Relaxed surfaces of CSiF8 (P-43m)

Miller indices refer to the conventional cell with roughly a = 5.4 Å. A slab's termination, or an adsorbate's site, needn't be the most stable one. Unless it was free, the lattice is the bulk crystal's, which may come from another functional.

A (110) slab (3 C, 24 F and 3 Si atoms), relaxed in r2SCAN+rVV10:
30
Lattice="5.2462 0 0 0 7.4193 0 0 0 23.6851" pbc="T T F"
F 3.57 0 6.854
F 0.718 3.71 7.003
Si 2.659 0 8.119
F 1.753 1.269 8.111
F 4.441 2.629 8.087
C 5.211 3.71 8.086
F 4.441 4.79 8.087
F 1.753 6.15 8.111
F 0.729 3.71 9.166
F 3.543 0 9.402
F 3.525 3.71 10.569
F 0.777 0 10.762
C 0.012 0 11.843
F 4.493 1.081 11.843
F 1.725 2.437 11.843
Si 2.626 3.71 11.843
F 1.725 4.982 11.843
F 4.493 6.338 11.843
F 0.777 0 12.924
F 3.525 3.71 13.116
F 3.543 0 14.283
F 0.729 3.71 14.519
Si 2.659 0 15.566
F 1.753 1.269 15.574
F 4.441 2.629 15.598
C 5.211 3.71 15.599
F 4.441 4.79 15.598
F 1.753 6.15 15.574
F 0.718 3.71 16.682
F 3.57 0 16.831

A (211) slab (5 C, 40 F and 5 Si atoms), relaxed in r2SCAN+rVV10 with the first 20 atoms held:
50
Lattice="7.4193 0 0 0 9.0868 0 0 0 24.4918" pbc="T T F"
F 3.71 8.645 10.985
F 1.273 0.995 11.144
F 6.146 0.995 11.144
F 3.71 4.024 11.206
F 1.081 5.616 11.254
F 6.338 5.616 11.254
Si 0 1.514 11.878
F 0 3.073 11.878
C 0 6.058 11.878
F 0 7.382 11.878
F 0 5.616 13.127
F 0 0.995 13.348
F 2.437 7.053 13.285
F 4.983 7.053 13.285
F 2.629 2.588 13.396
F 4.791 2.588 13.396
F 3.71 0.045 14.02
C 3.71 3.029 14.02
F 3.71 4.353 14.02
Si 3.71 7.572 14.02
F 1.081 2.436 6.947
F 6.339 2.436 6.947
F 1.278 6.769 6.862
F 6.142 6.769 6.862
F 0 8.896 7.419
Si 0 7.341 7.548
C 0 2.867 7.573
F 0 4.194 7.584
F 0 2.417 8.821
F 2.436 4.003 9.003
F 4.984 4.003 9.003
F 0 6.953 9.058
F 2.629 8.647 9.108
F 4.79 8.647 9.108
F 3.71 1.323 9.73
Si 3.71 4.528 9.732
F 3.71 6.087 9.713
C 3.71 9.085 9.736
F 3.71 2.59 15.266
F 1.275 4.186 15.426
F 6.144 4.186 15.426
F 3.71 7.052 15.491
F 1.084 8.881 15.63
F 6.335 8.881 15.63
Si 0 4.727 16.142
F 0 6.286 16.088
C 0 0.246 16.24
F 0 1.573 16.205
F 0 8.93 17.497
F 0 4.265 17.63

A (210) slab (5 C, 40 F and 5 Si atoms), relaxed in r2SCAN+rVV10 with the first 20 atoms held:
50
Lattice="5.2462 0 0 0 11.731 0 0 0 26.5111" pbc="T T F"
F 1.723 7.004 11.002
F 0.764 4.35 11.257
Si 2.623 8.212 11.405
F 0.764 0.342 11.552
F 1.723 9.419 11.807
F 4.482 10.705 12.236
F 3.523 3.922 12.544
C 0 0 12.578
F 3.523 7.809 12.613
F 4.482 1.026 12.92
F 1.723 2.312 13.349
F 0.764 11.389 13.604
Si 2.623 3.519 13.751
F 0.764 7.38 13.899
F 1.723 4.727 14.154
F 4.482 6.013 14.582
C 0 7.039 14.924
F 3.523 10.96 14.89
F 3.523 3.117 14.959
F 4.482 8.064 15.266
F 1.524 9.779 7.314
F 4.643 9.937 7.669
F 3.36 1.545 7.91
F 0.404 8.047 7.964
C 0.516 9.361 8.067
F 1.071 0.732 8.656
Si 2.515 1.085 9.135
F 1.219 4.855 9.203
F 0.758 9.681 9.331
F 4.99 3.342 9.642
F 3.179 11.566 9.791
C 0.263 4.495 10.043
F 4.562 5.421 10.061
F 2.44 2.237 10.187
F 3.523 8.593 10.189
F 1.743 9.401 15.828
F 0.762 6.696 15.951
Si 2.707 10.581 16.164
F 0.76 2.959 16.418
F 1.87 0.084 16.624
F 4.602 1.404 16.967
F 3.381 6.147 17.13
F 3.682 10.153 17.302
C 5.237 2.489 17.39
F 4.346 3.408 17.734
F 0.737 2.184 18.435
F 1.423 5.159 18.431
Si 2.544 6.245 18.442
F 1.897 7.662 18.541
F 3.48 6.015 19.667

A (411) slab (9 C, 72 F and 9 Si atoms), relaxed in r2SCAN+rVV10 with the first 36 atoms held:
90
Lattice="7.4193 0 0 0 15.7387 0 0 0 25.7339" pbc="T T F"
F 2.437 2.323 10.57
F 4.983 2.323 10.57
F 1.081 10.238 10.698
F 6.338 10.238 10.698
F 3.71 13.226 11.263
Si 3.71 2.623 11.418
C 0 10.492 11.418
F 0 5.221 11.455
F 3.71 4.123 11.843
F 0 11.767 11.779
F 1.273 14.564 11.806
F 6.146 14.564 11.806
F 2.629 6.74 11.934
F 4.791 6.74 11.934
F 0 9.728 12.499
F 3.71 1.723 12.691
C 3.71 6.995 12.655
Si 0 14.864 12.655
F 3.71 8.269 13.015
F 2.437 11.067 13.043
F 4.983 11.067 13.043
F 0 0.626 13.079
F 1.081 3.243 13.171
F 6.338 3.243 13.171
F 3.71 6.231 13.736
C 0 3.497 13.891
Si 3.71 11.367 13.891
F 0 13.964 13.928
F 0 4.772 14.252
F 1.273 7.569 14.279
F 6.146 7.569 14.279
F 3.71 12.867 14.316
F 2.629 15.484 14.407
F 4.791 15.484 14.407
F 0 2.733 14.972
F 3.71 10.467 15.164
F 1.274 12.431 6.947
F 6.145 12.431 6.947
F 2.63 4.404 7.164
F 4.789 4.404 7.164
F 3.71 6.2 7.698
Si 0 12.95 7.681
F 0 14.51 7.691
C 3.71 4.877 7.762
F 2.433 9.204 8.019
F 4.986 9.204 8.019
F 1.08 1.561 8.094
F 6.339 1.561 8.094
C 0 1.77 8.826
Si 3.71 9.525 8.855
F 3.71 4.498 9.034
F 0 12.423 9.149
F 3.71 11.037 9.242
F 0 3.025 9.26
F 1.272 5.867 9.339
F 6.147 5.867 9.339
F 2.63 13.728 9.455
F 4.789 13.728 9.455
F 0 0.943 9.862
Si 0 6.143 10.197
F 3.71 8.659 10.153
C 3.71 13.984 10.178
F 3.71 15.262 10.526
F 0 7.635 10.649
C 3.71 0.021 15.123
Si 0 7.852 15.136
F 3.71 1.307 15.439
F 2.434 4.027 15.591
F 4.985 4.027 15.591
F 0 9.348 15.582
F 1.083 12.066 15.762
F 6.336 12.066 15.762
F 3.71 15.032 16.224
F 0 6.929 16.393
Si 3.71 4.283 16.451
C 0 12.331 16.476
F 1.275 0.833 16.818
F 6.145 0.833 16.818
F 0 13.613 16.815
F 3.71 5.764 16.941
F 2.627 8.496 16.95
F 4.792 8.496 16.95
Si 0 1.217 17.631
F 0 11.589 17.569
F 3.71 3.328 17.685
C 3.71 8.774 17.664
F 0 2.753 17.91
F 3.71 10.056 17.985
F 3.71 8.044 18.766
F 0 0.445 18.985

A (221) slab (6 C, 48 F and 6 Si atoms), relaxed in r2SCAN+rVV10 with the first 24 atoms held:
60
Lattice="7.4193 0 0 3.7097 11.129 0 0 0 25.6027" pbc="T T F"
F 6.338 6.699 10.867
F 8.5 6.699 10.867
F 7.419 0.036 11.096
C 7.419 7.419 11.122
F 3.71 5.371 11.748
F 4.983 9.044 11.696
F 9.856 9.044 11.696
Si 3.71 9.892 11.996
F 3.71 2.318 12.106
F 7.419 7.78 12.396
F 2.629 0.516 12.616
F 4.791 0.516 12.616
F 7.419 4.983 12.845
C 3.71 1.237 12.871
F 1.273 2.861 13.445
F 6.146 2.861 13.445
F 3.71 10.317 13.496
Si 7.419 3.71 13.745
F 3.71 7.264 13.855
F 3.71 1.597 14.145
F 2.629 5.462 14.365
F 4.791 5.462 14.365
C 3.71 6.183 14.619
F 7.419 9.929 14.594
F 3.71 9.779 6.827
F 4.79 7.993 7.378
F 10.048 7.993 7.378
C 3.71 8.718 7.615
F 3.71 1.511 7.701
F 6.151 10.467 8.111
F 8.688 10.467 8.111
Si 3.71 0.163 8.485
F 7.419 3.531 8.574
F 3.71 9.108 8.885
F 1.079 1.733 9.092
F 6.34 1.733 9.092
C 7.419 2.461 9.345
F 3.71 6.207 9.346
F 3.71 0.448 10.018
F 2.439 4.086 9.954
F 4.98 4.086 9.954
Si 3.71 4.939 10.251
F 7.419 8.495 10.35
F 7.419 2.823 10.618
F 7.419 4.128 15.248
F 6.151 7.814 15.233
F 8.687 7.814 15.233
Si 7.419 8.675 15.521
F 7.419 0.952 15.637
F 3.71 6.541 15.891
F 4.789 10.267 16.117
F 10.049 10.267 16.117
F 3.71 3.674 16.321
C 3.71 10.99 16.384
F 2.437 1.546 16.904
F 4.982 1.546 16.904
F 7.419 9.127 17.013
Si 3.71 2.393 17.209
F 7.419 0.191 17.662
F 3.71 2.805 18.712

A (100) slab (3 C, 24 F and 3 Si atoms), relaxed in r2SCAN+rVV10 with the first 14 atoms held:
30
Lattice="5.2462 0 0 0 5.2462 0 0 0 28.5002" pbc="T T F"
F 0.764 0.764 11.148
F 4.482 4.482 11.148
F 3.523 1.723 12.106
F 1.723 3.523 12.106
Si 2.623 2.623 13.006
F 1.723 1.723 13.906
F 3.523 3.523 13.906
F 4.482 0.764 14.865
F 0.764 4.482 14.865
C 0 0 15.629
F 0.764 0.764 16.394
F 4.482 4.482 16.394
F 3.523 1.723 17.352
F 1.723 3.523 17.352
F 3.525 1.721 6.803
F 1.721 3.525 6.803
Si 2.623 2.623 7.701
F 1.722 1.722 8.601
F 3.524 3.524 8.601
F 4.482 0.765 9.619
F 0.765 4.482 9.619
C 0 0 10.383
Si 2.623 2.623 18.253
F 1.722 1.722 19.151
F 3.524 3.524 19.151
F 4.48 0.766 20.196
F 0.766 4.48 20.196
C 0 0 20.96
F 0.763 0.763 21.723
F 4.483 4.483 21.723

A (111) slab (4 C, 32 F and 4 Si atoms), relaxed in r2SCAN+rVV10 with the first 15 atoms held:
40
Lattice="7.4193 0 0 3.7097 6.4253 0 0 0 26.3216" pbc="T T F"
F 2.437 1.407 11.325
F 4.983 1.407 11.325
F 3.71 3.612 11.325
F 0 0 11.654
Si 3.71 2.142 11.845
F 6.338 3.659 12.918
F 8.5 3.659 12.918
F 7.419 5.532 12.918
F 3.71 2.142 13.404
C 7.419 4.284 13.359
F 7.419 1.47 14.354
F 4.983 5.69 14.354
F 9.856 5.69 14.354
F 7.419 4.284 14.683
Si 0 0 14.874
F 2.63 1.518 6.861
F 4.79 1.518 6.861
F 3.71 3.389 6.861
C 3.71 2.142 7.302
F 6.147 3.549 8.361
F 8.691 3.549 8.361
F 7.419 5.752 8.361
F 3.71 2.142 8.629
Si 7.419 4.284 8.881
F 7.419 1.247 9.884
F 4.789 5.802 9.884
F 10.049 5.802 9.884
C 0 0 10.331
F 7.419 4.284 10.439
F 2.628 1.517 15.89
F 4.791 1.517 15.89
F 3.71 3.39 15.89
C 3.71 2.142 16.334
F 0 0 16.434
F 6.146 3.549 17.342
F 8.692 3.549 17.342
F 7.419 5.753 17.342
F 3.71 2.142 17.654
Si 7.419 4.284 17.86
F 7.419 4.284 19.419
